Relaxed structures from a DFT study of P on Mo's site at the 1/2⟨111⟩ edge dislocation in Mo (Im-3m)

They can include metastable forms and reference structures, such as a clean host or a free molecule. Learned potentials proposed many of the starting structures, and made any amorphous part.

The defect in the dipole's cell (Mo608P), relaxed in PBEsol with the first 428 atoms held:
609
Lattice="39.4671 0 0 0.48 30.9928 -2.5555 0 0 7.6665" pbc="T T T"
Mo 0.737 15.525 -1.279
Mo 19.166 15.548 -1.276
Mo 3.352 15.666 -1.283
Mo 16.553 15.688 -1.271
Mo 5.978 15.79 -1.285
Mo 13.926 15.808 -1.269
Mo 8.623 15.868 -1.281
Mo 11.278 15.875 -1.274
Mo 3.249 20.169 -1.292
Mo 16.651 20.191 -1.264
Mo 5.921 20.255 -1.288
Mo 8.605 20.305 -1.281
Mo 11.294 20.31 -1.274
Mo 13.979 20.27 -1.267
Mo 19.516 24.539 -1.283
Mo 39.84 24.508 -1.276
Mo 3.116 24.606 -1.279
Mo 16.776 24.633 -1.279
Mo 5.853 24.684 -1.278
Mo 8.585 24.732 -1.278
Mo 11.314 24.739 -1.277
Mo 14.043 24.704 -1.277
Mo 22.545 28.731 -1.287
Mo 36.798 28.696 -1.271
Mo 39.632 28.833 -1.274
Mo 19.711 28.874 -1.284
Mo 2.982 28.958 -1.275
Mo 16.897 29.002 -1.282
Mo 5.782 29.067 -1.276
Mo 8.563 29.141 -1.276
Mo 14.105 29.103 -1.283
Mo 11.332 29.156 -1.281
Mo 7.921 9.15 -0.061
Mo 0.536 0.027 -0.001
Mo 17.433 0.123 -0.001
Mo 3.369 0.162 -0.002
Mo 6.193 0.287 -0.003
Mo 14.602 0.259 -0.001
Mo 8.998 0.365 -0.001
Mo 11.792 0.355 -0.001
Mo 26 4.092 0.002
Mo 28.751 4.053 -0.001
Mo 31.499 4.063 -0.003
Mo 34.255 4.121 -0.004
Mo 23.237 4.174 0.003
Mo 37.024 4.211 -0.005
Mo 0.342 4.321 -0.009
Mo 20.457 4.281 0.006
Mo 3.151 4.448 -0.015
Mo 17.654 4.41 0.012
Mo 6.005 4.602 -0.018
Mo 14.806 4.567 0.015
Mo 11.882 4.737 0
Mo 8.942 4.756 -0.001
Mo 26.061 8.509 -0.007
Mo 28.769 8.474 -0.003
Mo 31.477 8.481 0.001
Mo 34.185 8.527 0.005
Mo 23.36 8.578 -0.009
Mo 36.887 8.604 0.007
Mo 20.668 8.673 -0.008
Mo 39.581 8.703 0.005
Mo 2.783 8.817 0
Mo 17.996 8.785 -0.003
Mo 15.368 8.926 0.015
Mo 5.402 8.957 -0.021
Mo 10.372 9.237 0.008
Mo 20.845 13.179 -0.012
Mo 39.395 13.207 0.009
Mo 2.541 13.349 0.006
Mo 18.233 13.32 -0.008
Mo 5.145 13.5 0.004
Mo 15.631 13.474 -0.004
Mo 7.76 13.626 0.002
Mo 13.021 13.609 -0.001
Mo 10.391 13.67 0
Mo 2.426 17.883 -0.013
Mo 18.353 17.864 0.012
Mo 5.066 17.995 -0.012
Mo 15.719 17.981 0.014
Mo 7.724 18.072 -0.007
Mo 10.396 18.096 0.002
Mo 13.065 18.064 0.01
Mo 2.286 22.367 -0.008
Mo 15.813 22.448 0.007
Mo 18.508 22.36 0.006
Mo 4.986 22.452 -0.007
Mo 7.693 22.509 -0.004
Mo 10.401 22.529 0.001
Mo 13.109 22.507 0.004
Mo 21.483 26.634 -0.013
Mo 38.8 26.642 0.008
Mo 2.124 26.756 0.004
Mo 18.688 26.756 -0.007
Mo 4.898 26.854 0.002
Mo 7.657 26.924 0.001
Mo 10.407 26.95 0
Mo 13.156 26.926 -0.003
Mo 15.914 26.857 -0.004
Mo 30.145 30.628 -0.002
Mo 27.348 30.669 -0.003
Mo 32.944 30.681 0
Mo 24.531 30.783 -0.001
Mo 35.763 30.797 -0.001
Mo 21.696 30.924 -0.001
Mo 38.594 30.931 -0.001
Mo 12.836 9.119 0.058
Mo 4.847 6.682 1.25
Mo 7.726 6.818 1.226
Mo 30.587 1.847 1.276
Mo 25.041 1.926 1.281
Mo 27.819 1.855 1.279
Mo 33.362 1.905 1.274
Mo 22.242 2.038 1.281
Mo 36.157 2.006 1.274
Mo 38.969 2.127 1.272
Mo 19.421 2.17 1.283
Mo 2.33 2.26 1.269
Mo 16.58 2.319 1.285
Mo 5.179 2.408 1.269
Mo 8.033 2.543 1.271
Mo 13.721 2.477 1.281
Mo 10.875 2.571 1.279
Mo 25.12 6.316 1.276
Mo 27.85 6.268 1.276
Mo 30.578 6.262 1.276
Mo 33.309 6.298 1.277
Mo 22.385 6.396 1.278
Mo 36.044 6.367 1.277
Mo 19.643 6.496 1.283
Mo 38.785 6.46 1.275
Mo 2.066 6.567 1.267
Mo 16.886 6.612 1.296
Mo 14.068 6.742 1.31
Mo 11.056 6.852 1.3
Mo 22.534 10.842 1.262
Mo 38.594 10.906 1.29
Mo 1.764 11.03 1.288
Mo 19.887 10.957 1.265
Mo 17.268 11.093 1.27
Mo 4.369 11.178 1.281
Mo 14.681 11.264 1.281
Mo 6.945 11.353 1.271
Mo 12.107 11.42 1.286
Mo 9.524 11.462 1.274
Mo 1.608 15.573 1.275
Mo 17.425 15.642 1.284
Mo 4.225 15.71 1.271
Mo 6.857 15.822 1.271
Mo 14.804 15.772 1.287
Mo 9.509 15.879 1.276
Mo 12.163 15.86 1.284
Mo 1.477 20.097 1.264
Mo 4.138 20.201 1.263
Mo 14.872 20.248 1.29
Mo 17.538 20.157 1.291
Mo 6.814 20.276 1.27
Mo 9.502 20.311 1.276
Mo 12.19 20.302 1.284
Mo 1.288 24.542 1.279
Mo 4.029 24.635 1.277
Mo 17.689 24.604 1.276
Mo 6.765 24.704 1.276
Mo 9.495 24.739 1.278
Mo 12.223 24.732 1.278
Mo 14.953 24.684 1.278
Mo 23.495 28.68 1.269
Mo 37.745 28.743 1.284
Mo 20.653 28.828 1.27
Mo 1.106 28.876 1.282
Mo 3.917 28.997 1.28
Mo 17.833 28.961 1.272
Mo 6.712 29.097 1.28
Mo 12.255 29.145 1.275
Mo 15.033 29.074 1.272
Mo 9.486 29.154 1.278
Mo 37.95 4.246 2.55
Mo 1.275 4.361 2.545
Mo 4.096 4.495 2.539
Mo 6.971 4.659 2.537
Mo 26.964 8.493 2.55
Mo 21.564 8.639 2.547
Mo 24.26 8.552 2.547
Mo 6.254 9.014 2.521
Mo 8.748 9.203 2.507
Mo 19.102 13.271 2.546
Mo 3.303 17.923 2.542
Mo 5.95 18.025 2.544
Mo 3.185 22.398 2.547
Mo 5.887 22.475 2.549
Mo 19.617 26.718 2.547
Mo 1.48 0.072 2.554
Mo 18.378 0.075 2.554
Mo 4.312 0.206 2.554
Mo 15.544 0.216 2.554
Mo 7.13 0.321 2.553
Mo 12.727 0.331 2.556
Mo 9.93 0.373 2.554
Mo 24.16 4.143 2.558
Mo 26.917 4.074 2.557
Mo 29.666 4.051 2.554
Mo 32.417 4.078 2.552
Mo 35.176 4.148 2.552
Mo 21.386 4.243 2.561
Mo 18.592 4.365 2.566
Mo 15.761 4.51 2.57
Mo 12.871 4.684 2.567
Mo 9.923 4.78 2.555
Mo 29.671 8.472 2.554
Mo 32.38 8.492 2.558
Mo 35.087 8.55 2.561
Mo 37.787 8.635 2.562
Mo 1.008 8.739 2.56
Mo 18.882 8.746 2.551
Mo 3.665 8.86 2.552
Mo 16.235 8.876 2.562
Mo 13.665 9.045 2.599
Mo 11.18 9.222 2.593
Mo 0.801 13.253 2.564
Mo 3.409 13.399 2.561
Mo 16.498 13.422 2.551
Mo 6.015 13.547 2.559
Mo 13.892 13.569 2.553
Mo 8.635 13.652 2.557
Mo 11.269 13.661 2.556
Mo 16.6 17.945 2.569
Mo 13.952 18.041 2.567
Mo 8.614 18.086 2.55
Mo 11.287 18.092 2.56
Mo 16.712 22.421 2.562
Mo 8.596 22.52 2.553
Mo 11.304 22.526 2.557
Mo 14.012 22.491 2.56
Mo 39.732 26.682 2.562
Mo 3.05 26.791 2.558
Mo 16.837 26.826 2.55
Mo 5.819 26.882 2.557
Mo 8.574 26.938 2.556
Mo 11.323 26.948 2.554
Mo 14.074 26.907 2.552
Mo 28.282 30.645 2.554
Mo 31.076 30.636 2.555
Mo 25.472 30.74 2.554
Mo 33.881 30.716 2.556
Mo 36.706 30.841 2.555
Mo 22.642 30.876 2.555
Mo 39.539 30.976 2.555
Mo 28.742 1.844 3.833
Mo 25.969 1.896 3.836
Mo 31.511 1.86 3.83
Mo 34.292 1.935 3.829
Mo 23.177 1.997 3.836
Mo 37.092 2.045 3.829
Mo 20.364 2.124 3.837
Mo 0.443 2.17 3.827
Mo 3.277 2.308 3.824
Mo 17.53 2.267 3.84
Mo 14.674 2.425 3.839
Mo 6.132 2.458 3.825
Mo 8.98 2.568 3.826
Mo 11.822 2.555 3.837
Mo 26.031 6.296 3.831
Mo 28.759 6.262 3.831
Mo 31.488 6.269 3.831
Mo 34.22 6.318 3.832
Mo 23.297 6.366 3.832
Mo 36.957 6.397 3.832
Mo 0.233 6.494 3.828
Mo 20.558 6.461 3.835
Mo 2.987 6.605 3.816
Mo 17.809 6.572 3.845
Mo 5.788 6.724 3.801
Mo 8.73 6.847 3.791
Mo 36.823 10.834 3.845
Mo 20.767 10.916 3.819
Mo 39.476 10.945 3.845
Mo 18.138 11.045 3.824
Mo 2.636 11.076 3.842
Mo 5.231 11.236 3.833
Mo 15.54 11.203 3.832
Mo 7.805 11.399 3.826
Mo 12.967 11.376 3.841
Mo 10.387 11.468 3.835
Mo 2.48 15.62 3.828
Mo 18.296 15.595 3.837
Mo 15.679 15.732 3.841
Mo 5.101 15.752 3.825
Mo 7.739 15.848 3.828
Mo 13.045 15.837 3.841
Mo 10.394 15.881 3.835
Mo 2.362 20.134 3.819
Mo 18.423 20.121 3.846
Mo 5.028 20.23 3.821
Mo 15.762 20.221 3.846
Mo 7.709 20.293 3.827
Mo 10.398 20.313 3.834
Mo 13.085 20.288 3.841
Mo 2.202 24.575 3.833
Mo 18.602 24.572 3.83
Mo 4.942 24.661 3.832
Mo 7.675 24.72 3.832
Mo 10.405 24.741 3.833
Mo 13.133 24.72 3.833
Mo 15.864 24.66 3.832
Mo 35.848 28.646 3.84
Mo 21.598 28.781 3.825
Mo 38.689 28.789 3.839
Mo 2.045 28.918 3.836
Mo 18.771 28.919 3.827
Mo 4.851 29.034 3.835
Mo 15.964 29.04 3.828
Mo 7.638 29.122 3.835
Mo 13.179 29.128 3.829
Mo 10.409 29.159 3.832
Mo 15.018 6.695 3.86
Mo 12.106 6.833 3.881
Mo 19.324 0.027 5.11
Mo 2.425 0.117 5.11
Mo 5.254 0.248 5.109
Mo 16.488 0.17 5.109
Mo 8.065 0.348 5.109
Mo 13.663 0.298 5.111
Mo 10.86 0.369 5.109
Mo 25.081 4.116 5.113
Mo 27.834 4.061 5.111
Mo 30.582 4.054 5.108
Mo 33.335 4.097 5.107
Mo 22.313 4.207 5.115
Mo 36.099 4.179 5.106
Mo 19.526 4.322 5.119
Mo 38.878 4.283 5.103
Mo 2.211 4.403 5.099
Mo 5.047 4.546 5.093
Mo 16.71 4.458 5.126
Mo 13.843 4.626 5.127
Mo 7.948 4.712 5.099
Mo 10.895 4.772 5.108
Mo 25.16 8.528 5.103
Mo 27.866 8.482 5.106
Mo 30.574 8.474 5.11
Mo 33.283 8.508 5.114
Mo 22.462 8.607 5.102
Mo 35.988 8.576 5.117
Mo 19.774 8.708 5.104
Mo 38.685 8.668 5.117
Mo 1.898 8.776 5.114
Mo 17.114 8.829 5.112
Mo 4.54 8.907 5.101
Mo 14.512 8.981 5.139
Mo 7.095 9.082 5.061
Mo 9.574 9.234 5.087
Mo 19.972 13.224 5.099
Mo 38.521 13.163 5.121
Mo 1.672 13.3 5.119
Mo 4.277 13.45 5.115
Mo 17.365 13.37 5.104
Mo 14.762 13.523 5.107
Mo 6.886 13.59 5.114
Mo 12.146 13.64 5.111
Mo 9.513 13.667 5.112
Mo 1.55 17.84 5.099
Mo 17.478 17.906 5.124
Mo 4.184 17.96 5.098
Mo 14.837 18.013 5.123
Mo 6.836 18.051 5.101
Mo 9.504 18.094 5.109
Mo 12.177 18.081 5.118
Mo 1.388 22.334 5.103
Mo 4.085 22.426 5.103
Mo 17.611 22.392 5.118
Mo 6.79 22.494 5.105
Mo 9.499 22.527 5.11
Mo 12.207 22.519 5.113
Mo 14.913 22.471 5.117
Mo 1.196 26.72 5.116
Mo 20.548 26.677 5.101
Mo 3.974 26.824 5.113
Mo 17.761 26.792 5.105
Mo 6.739 26.905 5.112
Mo 9.491 26.947 5.111
Mo 12.239 26.94 5.108
Mo 14.993 26.884 5.107
Mo 29.214 30.631 5.111
Mo 26.411 30.701 5.109
Mo 32.009 30.654 5.112
Mo 23.587 30.829 5.11
Mo 34.821 30.755 5.111
Mo 37.65 30.886 5.111
Mo 20.75 30.972 5.11
Mo 12.011 9.179 5.168
Mo 6.746 6.771 6.35
Mo 29.665 1.842 6.388
Mo 26.895 1.872 6.391
Mo 32.435 1.88 6.385
Mo 24.11 1.959 6.391
Mo 35.223 1.969 6.385
Mo 21.304 2.08 6.392
Mo 38.03 2.085 6.383
Mo 1.385 2.214 6.382
Mo 18.477 2.218 6.394
Mo 4.227 2.357 6.38
Mo 15.628 2.372 6.396
Mo 7.084 2.505 6.384
Mo 12.77 2.521 6.391
Mo 9.927 2.575 6.386
Mo 24.209 6.34 6.387
Mo 26.94 6.28 6.386
Mo 29.668 6.26 6.387
Mo 32.398 6.281 6.387
Mo 35.132 6.341 6.387
Mo 21.472 6.427 6.389
Mo 37.871 6.428 6.387
Mo 1.149 6.53 6.381
Mo 18.727 6.533 6.397
Mo 3.913 6.644 6.367
Mo 15.956 6.653 6.412
Mo 13.098 6.794 6.433
Mo 9.837 6.851 6.375
Mo 21.649 10.878 6.373
Mo 37.71 10.868 6.401
Mo 0.888 10.987 6.401
Mo 19.011 11 6.377
Mo 3.505 11.125 6.396
Mo 16.403 11.146 6.383
Mo 6.089 11.297 6.385
Mo 13.826 11.325 6.396
Mo 8.665 11.438 6.381
Mo 11.248 11.452 6.396
P 29.683 19.508 -1.281
Mo 27.154 19.613 -1.298
Mo 32.213 19.597 -1.261
Mo 24.548 19.795 -1.285
Mo 34.819 19.772 -1.274
Mo 37.428 19.929 -1.286
Mo 21.939 19.954 -1.272
Mo 0.589 20.057 -1.29
Mo 19.311 20.083 -1.267
Mo 27.982 24.158 -1.316
Mo 25.062 24.302 -1.308
Mo 22.268 24.425 -1.294
Mo 37.084 24.396 -1.262
Mo 28.256 28.439 -1.284
Mo 31.093 28.429 -1.272
Mo 33.943 28.545 -1.272
Mo 25.404 28.572 -1.285
Mo 31.347 24.147 -1.243
Mo 34.285 24.277 -1.247
Mo 28.893 21.727 -0.062
Mo 26.425 21.951 -0.053
Mo 28.786 12.912 -0.006
Mo 31.458 12.919 0.003
Mo 26.123 12.965 -0.012
Mo 34.121 12.981 0.007
Mo 23.473 13.056 -0.015
Mo 36.766 13.083 0.011
Mo 28.812 17.346 -0.012
Mo 26.19 17.437 -0.001
Mo 31.429 17.354 -0.002
Mo 34.047 17.466 -0.001
Mo 23.582 17.582 -0.003
Mo 36.652 17.611 -0.007
Mo 20.973 17.728 0.006
Mo 39.269 17.751 -0.009
Mo 33.798 21.99 0.037
Mo 23.848 22.118 -0.016
Mo 36.397 22.14 0.004
Mo 21.195 22.252 0.001
Mo 39.061 22.263 -0.004
Mo 30.154 26.209 -0.001
Mo 27.212 26.307 -0.014
Mo 33.104 26.342 0.017
Mo 24.316 26.488 -0.017
Mo 35.979 26.508 0.015
Mo 31.302 21.813 0.075
Mo 29.01 24.113 1.242
Mo 26.009 24.256 1.242
Mo 27.883 10.701 1.271
Mo 30.57 10.689 1.276
Mo 33.257 10.729 1.285
Mo 25.2 10.751 1.264
Mo 35.935 10.803 1.289
Mo 27.913 15.147 1.268
Mo 30.561 15.124 1.279
Mo 25.273 15.231 1.267
Mo 33.203 15.196 1.282
Mo 35.84 15.299 1.283
Mo 22.651 15.359 1.27
Mo 38.46 15.433 1.279
Mo 20.037 15.5 1.276
Mo 30.539 19.534 1.266
Mo 27.976 19.574 1.267
Mo 25.403 19.734 1.262
Mo 33.103 19.658 1.293
Mo 35.685 19.828 1.276
Mo 22.814 19.906 1.277
Mo 20.187 20.042 1.288
Mo 38.3 19.973 1.268
Mo 32.354 24.171 1.321
Mo 35.226 24.319 1.304
Mo 23.191 24.384 1.255
Mo 38.006 24.434 1.287
Mo 20.432 24.502 1.27
Mo 29.2 28.424 1.275
Mo 26.358 28.518 1.273
Mo 32.04 28.456 1.283
Mo 34.896 28.594 1.284
Mo 27.007 12.936 2.547
Mo 24.355 13.022 2.541
Mo 21.72 13.136 2.542
Mo 27.056 17.389 2.549
Mo 37.524 17.658 2.549
Mo 0.673 17.797 2.545
Mo 29.689 21.755 2.55
Mo 27.24 21.88 2.48
Mo 24.709 22.072 2.532
Mo 0.488 22.298 2.549
Mo 25.274 26.429 2.538
Mo 22.423 26.587 2.541
Mo 29.677 12.914 2.553
Mo 32.349 12.931 2.558
Mo 35.004 13.012 2.565
Mo 37.645 13.122 2.566
Mo 29.681 17.332 2.553
Mo 32.306 17.377 2.558
Mo 24.447 17.529 2.555
Mo 34.918 17.51 2.553
Mo 21.844 17.68 2.559
Mo 19.229 17.82 2.565
Mo 32.133 21.859 2.631
Mo 34.657 22.048 2.578
Mo 22.082 22.213 2.554
Mo 37.281 22.186 2.556
Mo 19.407 22.325 2.56
Mo 28.204 26.246 2.557
Mo 31.134 26.234 2.552
Mo 34.07 26.402 2.572
Mo 36.924 26.554 2.569
Mo 26.094 10.733 3.82
Mo 28.779 10.69 3.829
Mo 31.467 10.699 3.834
Mo 34.153 10.747 3.842
Mo 23.421 10.809 3.818
Mo 28.796 15.127 3.826
Mo 31.444 15.142 3.837
Mo 26.157 15.207 3.824
Mo 34.089 15.219 3.84
Mo 23.524 15.314 3.825
Mo 36.715 15.342 3.838
Mo 20.908 15.453 3.83
Mo 39.332 15.479 3.833
Mo 28.826 19.541 3.841
Mo 31.39 19.562 3.84
Mo 26.264 19.677 3.815
Mo 33.964 19.712 3.847
Mo 23.682 19.852 3.832
Mo 36.553 19.881 3.831
Mo 21.067 19.999 3.841
Mo 39.181 20.017 3.821
Mo 26.984 24.189 3.791
Mo 24.123 24.345 3.807
Mo 21.348 24.464 3.823
Mo 38.924 24.471 3.839
Mo 30.15 28.421 3.835
Mo 27.309 28.473 3.827
Mo 32.99 28.496 3.836
Mo 24.45 28.624 3.825
Mo 30.301 24.111 3.864
Mo 33.335 24.234 3.87
Mo 36.161 24.356 3.856
Mo 28.067 21.831 5.028
Mo 27.896 12.922 5.102
Mo 30.568 12.91 5.111
Mo 25.237 12.99 5.099
Mo 33.233 12.958 5.117
Mo 35.887 13.045 5.121
Mo 22.596 13.096 5.096
Mo 30.549 17.341 5.117
Mo 27.933 17.363 5.109
Mo 33.173 17.422 5.108
Mo 25.317 17.484 5.108
Mo 22.715 17.633 5.115
Mo 35.784 17.561 5.11
Mo 38.395 17.705 5.103
Mo 20.101 17.774 5.118
Mo 25.569 22.014 5.075
Mo 35.516 22.093 5.127
Mo 22.966 22.166 5.106
Mo 38.168 22.225 5.109
Mo 20.301 22.29 5.114
Mo 29.186 26.214 5.112
Mo 32.128 26.287 5.125
Mo 26.239 26.367 5.094
Mo 23.366 26.539 5.094
Mo 35.029 26.458 5.128
Mo 37.864 26.599 5.122
Mo 30.479 21.716 5.165
Mo 32.945 21.927 5.165
Mo 26.987 10.713 6.38
Mo 29.674 10.69 6.386
Mo 32.364 10.71 6.392
Mo 24.311 10.781 6.373
Mo 35.043 10.776 6.4
Mo 29.678 15.122 6.386
Mo 27.029 15.166 6.381
Mo 32.33 15.158 6.391
Mo 24.396 15.272 6.378
Mo 34.966 15.257 6.396
Mo 21.778 15.406 6.383
Mo 37.589 15.387 6.392
